Relaxed structures from a DFT study of the reaction N-AlCl2* + H → N-AlCl* + HCl (ligand's removal by a hydrogen atom; following N-H* + AlCl3 → N-AlCl2* + HCl; the grafted Al is bonded to one N and two NH2 of the surface) on AlN(10-10), with one NH2 on each top Al and one H on each top N

They can include metastable forms and reference structures, such as a clean host or a free molecule. Learned potentials proposed many of the starting structures, and made any amorphous part.

A slab (Al49ClH35N60, net moment 1 μB), relaxed in r2SCAN+rVV10 with the first 72 atoms held:
145
Lattice="10.556 0 0 -4.6852 8.7729 0 0 0 30" pbc="T T F"
H 1.182 0.505 6
H 3.919 1.971 6
H 6.657 3.428 6
H -1.161 4.895 6
H 1.577 6.352 6
H 4.315 7.818 6
H 2.739 0.37 6.476
H 5.476 1.83 6.475
H 8.215 3.294 6.476
H 0.396 4.754 6.475
H 3.135 6.218 6.476
H 5.872 7.679 6.476
N 1.778 0.233 6.77
N 4.515 1.695 6.77
N 7.253 3.156 6.771
N -0.566 4.62 6.77
N 2.173 6.081 6.771
N 4.91 7.544 6.77
H 8.093 1.277 7.665
H 0.274 2.738 7.665
H 3.012 4.201 7.665
H 5.75 5.662 7.665
H -2.068 7.125 7.665
H 0.67 8.586 7.665
Al 1.391 0.721 8.49
Al 4.128 2.183 8.49
Al 6.866 3.645 8.49
Al -0.952 5.107 8.49
Al 1.786 6.569 8.49
Al 4.524 8.031 8.49
N 8.298 0.921 8.607
N 0.48 2.384 8.607
N 3.218 3.846 8.607
N 5.956 5.308 8.607
N -1.863 6.77 8.607
N 0.875 8.232 8.607
N 3.023 0.95 9.423
N 5.761 2.412 9.423
N -2.057 3.875 9.423
N 0.681 5.337 9.423
N 3.418 6.799 9.423
N -4.4 8.261 9.423
Al 6.633 0.752 9.457
Al 9.371 2.214 9.457
Al 1.553 3.676 9.457
Al 4.29 5.138 9.457
Al 7.028 6.6 9.457
Al -0.79 8.062 9.457
Al 0.003 0.001 11.213
N 6.924 0.212 11.232
Al 2.741 1.463 11.213
N -0.894 1.674 11.232
Al 5.479 2.925 11.213
N 1.843 3.136 11.232
Al -2.339 4.387 11.213
N 4.581 4.598 11.232
Al 0.398 5.849 11.213
N -3.237 6.06 11.232
Al 3.136 7.311 11.213
N -0.499 7.522 11.232
Al 5.278 0.001 12.131
N 1.648 0.213 12.116
Al 8.016 1.463 12.131
N 4.386 1.676 12.116
Al 0.198 2.925 12.131
N 7.124 3.138 12.116
Al 2.936 4.387 12.131
N -0.694 4.6 12.116
Al 5.673 5.849 12.131
N 2.043 6.062 12.116
Al -2.145 7.311 12.131
N 4.781 7.524 12.116
Al 1.368 0.733 13.906
N 8.297 0.943 13.919
Al 4.107 2.191 13.907
N 0.475 2.407 13.918
Al 6.844 3.657 13.904
N 3.214 3.867 13.921
Al -0.97 5.118 13.907
N 5.95 5.332 13.918
Al 1.767 6.581 13.906
N -1.868 6.79 13.92
Al 4.504 8.041 13.91
N 0.871 8.254 13.919
Al 6.651 0.734 14.812
N 3.01 0.942 14.804
Al -1.167 2.194 14.822
N 5.755 2.406 14.8
Al 1.568 3.651 14.821
N -2.065 3.866 14.799
Al 4.308 5.115 14.821
N 0.681 5.331 14.808
Al 7.039 6.581 14.82
N 3.41 6.789 14.815
Al -0.778 8.044 14.814
N -4.406 8.256 14.81
Al -0.001 0.028 16.589
N 6.932 0.21 16.604
Al 2.747 1.487 16.594
N -0.881 1.681 16.612
Al 5.44 2.926 16.584
N 1.838 3.133 16.611
Al 8.192 4.413 16.568
N 4.585 4.602 16.61
Al 0.39 5.866 16.585
N 7.305 6.062 16.607
Al 3.128 7.326 16.594
N -0.491 7.522 16.606
N 1.668 0.189 17.439
N 7.126 3.114 17.406
N -0.703 4.593 17.403
N 4.793 7.519 17.437
Al 5.267 0.032 17.454
Al 8.039 1.446 17.532
N 4.373 1.678 17.452
Al 0.199 2.938 17.548
Al 2.966 4.325 17.53
N 2.064 6.019 17.468
Al -2.13 7.272 17.537
Al 5.671 5.838 17.553
H -0.864 4.989 18.342
H 1.547 0.458 18.421
H 6.966 3.373 18.385
H 1.885 6.331 18.426
H 4.569 7.854 18.383
N -1.827 6.664 19.233
N 8.318 0.956 19.275
N 0.415 2.752 19.335
N 3.337 3.693 19.268
N 5.749 5.472 19.332
N 0.74 8.768 19.315
Al 4.41 1.932 19.37
H 9.254 1.204 19.59
H -2.555 6.03 19.552
H 1.694 8.745 19.666
H 2.451 3.553 19.761
H 3.869 4.409 19.762
H 5.924 4.581 19.784
H 0.948 2.078 19.868
H 0.207 8.096 19.856
H 7.695 1.35 19.975
H -0.231 3.211 19.962
H 5.871 6.206 20.018
H -1.718 7.343 19.977
Cl 2.847 0.962 20.652

A slab (Al49ClH35N60, net moment 1 μB), relaxed in r2SCAN+rVV10 with the first 72 atoms held:
145
Lattice="10.556 0 0 -4.6852 8.7729 0 0 0 30" pbc="T T F"
H 1.182 0.505 6
H 3.919 1.971 6
H 6.657 3.428 6
H -1.161 4.895 6
H 1.577 6.352 6
H 4.315 7.818 6
H 2.739 0.37 6.476
H 5.476 1.83 6.475
H 8.215 3.294 6.476
H 0.396 4.754 6.475
H 3.135 6.218 6.476
H 5.872 7.679 6.476
N 1.778 0.233 6.77
N 4.515 1.695 6.77
N 7.253 3.156 6.771
N -0.566 4.62 6.77
N 2.173 6.081 6.771
N 4.91 7.544 6.77
H 8.093 1.277 7.665
H 0.274 2.738 7.665
H 3.012 4.201 7.665
H 5.75 5.662 7.665
H -2.068 7.125 7.665
H 0.67 8.586 7.665
Al 1.391 0.721 8.49
Al 4.128 2.183 8.49
Al 6.866 3.645 8.49
Al -0.952 5.107 8.49
Al 1.786 6.569 8.49
Al 4.524 8.031 8.49
N 8.298 0.921 8.607
N 0.48 2.384 8.607
N 3.218 3.846 8.607
N 5.956 5.308 8.607
N -1.863 6.77 8.607
N 0.875 8.232 8.607
N 3.023 0.95 9.423
N 5.761 2.412 9.423
N -2.057 3.875 9.423
N 0.681 5.337 9.423
N 3.418 6.799 9.423
N -4.4 8.261 9.423
Al 6.633 0.752 9.457
Al 9.371 2.214 9.457
Al 1.553 3.676 9.457
Al 4.29 5.138 9.457
Al 7.028 6.6 9.457
Al -0.79 8.062 9.457
Al 0.003 0.001 11.213
N 6.924 0.212 11.232
Al 2.741 1.463 11.213
N -0.894 1.674 11.232
Al 5.479 2.925 11.213
N 1.843 3.136 11.232
Al -2.339 4.387 11.213
N 4.581 4.598 11.232
Al 0.398 5.849 11.213
N -3.237 6.06 11.232
Al 3.136 7.311 11.213
N -0.499 7.522 11.232
Al 5.278 0.001 12.131
N 1.648 0.213 12.116
Al 8.016 1.463 12.131
N 4.386 1.676 12.116
Al 0.198 2.925 12.131
N 7.124 3.138 12.116
Al 2.936 4.387 12.131
N -0.694 4.6 12.116
Al 5.673 5.849 12.131
N 2.043 6.062 12.116
Al -2.145 7.311 12.131
N 4.781 7.524 12.116
Al 1.369 0.733 13.906
N 8.297 0.943 13.919
Al 4.107 2.191 13.907
N 0.475 2.407 13.918
Al 6.844 3.657 13.904
N 3.214 3.867 13.921
Al -0.97 5.118 13.907
N 5.95 5.332 13.917
Al 1.767 6.581 13.906
N -1.867 6.79 13.92
Al 4.504 8.041 13.91
N 0.872 8.254 13.919
Al 6.651 0.734 14.812
N 3.01 0.942 14.804
Al -1.167 2.194 14.822
N 5.755 2.406 14.799
Al 1.568 3.651 14.821
N -2.065 3.866 14.798
Al 4.308 5.115 14.821
N 0.681 5.331 14.808
Al 7.04 6.581 14.82
N 3.41 6.789 14.815
Al -0.778 8.044 14.815
N -4.406 8.256 14.81
Al 0 0.028 16.589
N 6.932 0.21 16.604
Al 2.747 1.487 16.594
N -0.881 1.681 16.612
Al 5.44 2.926 16.583
N 1.838 3.132 16.611
Al 8.192 4.412 16.568
N 4.586 4.602 16.61
Al 0.39 5.865 16.585
N 7.305 6.061 16.608
Al 3.127 7.326 16.594
N -0.491 7.522 16.607
N 1.668 0.189 17.439
N 7.127 3.114 17.405
N -0.703 4.592 17.403
N 4.792 7.519 17.436
Al 5.267 0.033 17.455
Al 8.04 1.446 17.531
N 4.373 1.679 17.451
Al 0.199 2.938 17.549
Al 2.966 4.324 17.53
N 2.065 6.019 17.468
Al -2.13 7.271 17.538
Al 5.67 5.839 17.553
H -0.866 4.99 18.34
H 1.548 0.458 18.42
H 6.965 3.37 18.385
H 1.885 6.331 18.426
H 4.569 7.849 18.384
N -1.826 6.657 19.231
N 5.433 0.005 19.316
N 8.314 0.958 19.277
N 0.419 2.754 19.335
N 3.342 3.695 19.268
N 5.743 5.478 19.334
Al 4.416 1.937 19.37
H 9.254 1.186 19.592
H -2.561 6.032 19.553
H 1.707 8.758 19.656
H 2.459 3.557 19.765
H 3.877 4.413 19.757
H 5.928 4.59 19.789
H 0.953 2.08 19.866
H 0.221 8.113 19.871
H 7.699 1.372 19.973
H -0.233 3.206 19.962
H 5.867 6.215 20.015
H -1.701 7.331 19.977
Cl 2.853 0.961 20.649

A slab (Al49ClH35N60, net moment 1 μB), relaxed in r2SCAN+rVV10 with the first 72 atoms held:
145
Lattice="10.556 0 0 -4.6852 8.7729 0 0 0 30" pbc="T T F"
H 1.182 0.505 6
H 3.92 1.971 6
H 6.657 3.428 6
H -1.161 4.895 6
H 1.577 6.352 6
H 4.315 7.818 6
H 2.739 0.37 6.476
H 5.476 1.83 6.475
H 8.215 3.294 6.476
H 0.396 4.754 6.476
H 3.135 6.218 6.476
H 5.872 7.679 6.476
N 1.778 0.233 6.77
N 4.515 1.695 6.77
N 7.253 3.156 6.77
N -0.566 4.62 6.77
N 2.173 6.081 6.771
N 4.91 7.544 6.77
H 8.093 1.277 7.665
H 0.274 2.738 7.665
H 3.012 4.201 7.665
H 5.75 5.662 7.665
H -2.068 7.125 7.665
H 0.67 8.586 7.665
Al 1.391 0.721 8.49
Al 4.128 2.183 8.49
Al 6.866 3.645 8.49
Al -0.952 5.107 8.49
Al 1.786 6.569 8.49
Al 4.524 8.031 8.49
N 8.298 0.921 8.608
N 0.48 2.384 8.607
N 3.218 3.846 8.607
N 5.956 5.308 8.607
N -1.863 6.77 8.607
N 0.875 8.232 8.607
N 3.023 0.95 9.423
N 5.761 2.412 9.423
N -2.057 3.875 9.423
N 0.681 5.337 9.423
N 3.418 6.799 9.423
N -4.4 8.261 9.423
Al 6.633 0.752 9.457
Al 9.371 2.214 9.457
Al 1.553 3.676 9.457
Al 4.29 5.138 9.457
Al 7.028 6.6 9.457
Al -0.79 8.062 9.457
Al 0.003 0.001 11.213
N 6.924 0.212 11.232
Al 2.741 1.463 11.213
N -0.894 1.674 11.232
Al 5.479 2.925 11.213
N 1.844 3.136 11.232
Al -2.339 4.387 11.213
N 4.581 4.598 11.232
Al 0.398 5.849 11.213
N -3.237 6.06 11.232
Al 3.136 7.311 11.213
N -0.499 7.522 11.232
Al 5.278 0.001 12.131
N 1.648 0.214 12.116
Al 8.016 1.463 12.131
N 4.386 1.676 12.116
Al 0.198 2.925 12.131
N 7.124 3.138 12.116
Al 2.936 4.387 12.131
N -0.694 4.6 12.116
Al 5.673 5.849 12.131
N 2.043 6.062 12.116
Al -2.145 7.311 12.131
N 4.781 7.524 12.116
Al 1.371 0.734 13.904
N 8.296 0.943 13.92
Al 4.111 2.194 13.907
N 0.475 2.408 13.918
Al 6.846 3.658 13.906
N 3.214 3.867 13.921
Al -0.971 5.117 13.91
N 5.95 5.331 13.918
Al 1.764 6.579 13.906
N -1.868 6.789 13.919
Al 4.502 8.04 13.907
N 0.87 8.254 13.919
Al 6.648 0.735 14.815
N 3.015 0.943 14.8
Al -1.169 2.197 14.82
N 5.759 2.41 14.805
Al 1.568 3.652 14.821
N -2.066 3.869 14.811
Al 4.308 5.115 14.821
N 0.677 5.33 14.815
Al 7.041 6.578 14.822
N 3.407 6.787 14.809
Al -0.779 8.041 14.813
N -4.404 8.254 14.799
Al -0.007 0.034 16.569
N 6.922 0.206 16.607
Al 2.758 1.494 16.584
N -0.885 1.688 16.607
Al 5.452 2.932 16.593
N 1.841 3.136 16.61
Al 8.193 4.404 16.589
N 4.59 4.603 16.612
Al 0.387 5.863 16.594
N 7.309 6.055 16.612
Al 3.124 7.325 16.586
N -0.5 7.516 16.604
N 1.664 0.196 17.407
N 7.131 3.107 17.439
N -0.699 4.586 17.437
N 4.79 7.526 17.404
Al 5.259 0.029 17.456
Al 8.043 1.429 17.537
N 4.388 1.687 17.452
Al 2.97 4.327 17.529
Al 5.663 5.856 17.548
N 2.065 6.019 17.468
Al -2.143 7.283 17.532
Al 0.21 2.922 17.553
H 4.55 7.882 18.342
H 1.536 0.474 18.385
H 6.974 3.356 18.42
H -0.85 4.956 18.385
H 1.905 6.341 18.426
N 8.385 0.839 19.231
N 0.474 2.655 19.331
N 3.296 3.675 19.269
N 5.697 5.574 19.336
N -1.887 6.781 19.277
N 0.511 8.645 19.316
Al 4.153 1.8 19.37
H 9.315 1.097 19.549
H -2.604 6.133 19.594
H 3.915 4.334 19.749
H -0.005 7.838 19.661
H 1.131 2.025 19.781
H 2.411 3.641 19.775
H 5.971 4.759 19.869
H 1.36 8.714 19.866
H 7.758 1.116 19.978
H -0.2 2.958 20.021
H 5.679 6.369 19.961
H -1.882 7.522 19.973
Cl 5.836 2.553 20.651
